Relaxed crystal structures

BaHf2O5 (Cmmm), relaxed in r2SCAN:
{"group": "Cmmm", "cell": {"a": 4.18, "b": 13.213, "c": 4.082}, "sites": [["Ba", "2c", 0.5, 0, 0.5], ["Hf", "4i", 0, 0.1576, 0], ["O", "2a", 0, 0, 0], ["O", "4i", 0, 0.3219, 0], ["O", "4j", 0, 0.1404, 0.5]]}

PbHf2O5 (Amm2), relaxed in r2SCAN:
{"group": "Amm2", "cell": {"a": 4.071, "b": 13.463, "c": 4.123}, "sites": [["Pb", "2b", 0.5, 0, 0.42], ["Hf", "4d", 0, 0.1569, 0.0212], ["O", "2a", 0, 0, 0.1018], ["O", "4d", 0, 0.3146, 0.0308], ["O", "4e", 0.5, 0.1348, 0.0466]]}

Hf2SnO5 (Amm2), relaxed in r2SCAN:
{"group": "Amm2", "cell": {"a": 4.042, "b": 13.518, "c": 4.127}, "sites": [["Sn", "2b", 0.5, 0, 0.39], ["Hf", "4d", 0, 0.1567, 0.0266], ["O", "2a", 0, 0, 0.1293], ["O", "4d", 0, 0.3119, 0.0415], ["O", "4e", 0.5, 0.1309, 0.0739]]}

CaHfO3 (Cmcm), relaxed in PBE:
{"group": "Cmcm", "cell": {"a": 3.173, "b": 10.461, "c": 7.683}, "sites": [["Ca", "4c", 0, 0.261, 0.25], ["Hf", "4a", 0, 0, 0], ["O", "4c", 0, 0.921, 0.25], ["O", "8f", 0, 0.6273, 0.0598]]}

CdHfO3 (Cmcm), relaxed in PBE:
{"group": "Cmcm", "cell": {"a": 3.161, "b": 10.295, "c": 7.782}, "sites": [["Cd", "4c", 0, 0.2548, 0.25], ["Hf", "4a", 0, 0, 0], ["O", "4c", 0, 0.9173, 0.25], ["O", "8f", 0, 0.6257, 0.0654]]}

SrHfO3 (Cmcm), relaxed in PBE:
{"group": "Cmcm", "cell": {"a": 3.232, "b": 10.902, "c": 7.831}, "sites": [["Sr", "4c", 0, 0.2611, 0.25], ["Hf", "4a", 0, 0, 0], ["O", "4c", 0, 0.9332, 0.25], ["O", "8f", 0, 0.6232, 0.0516]]}
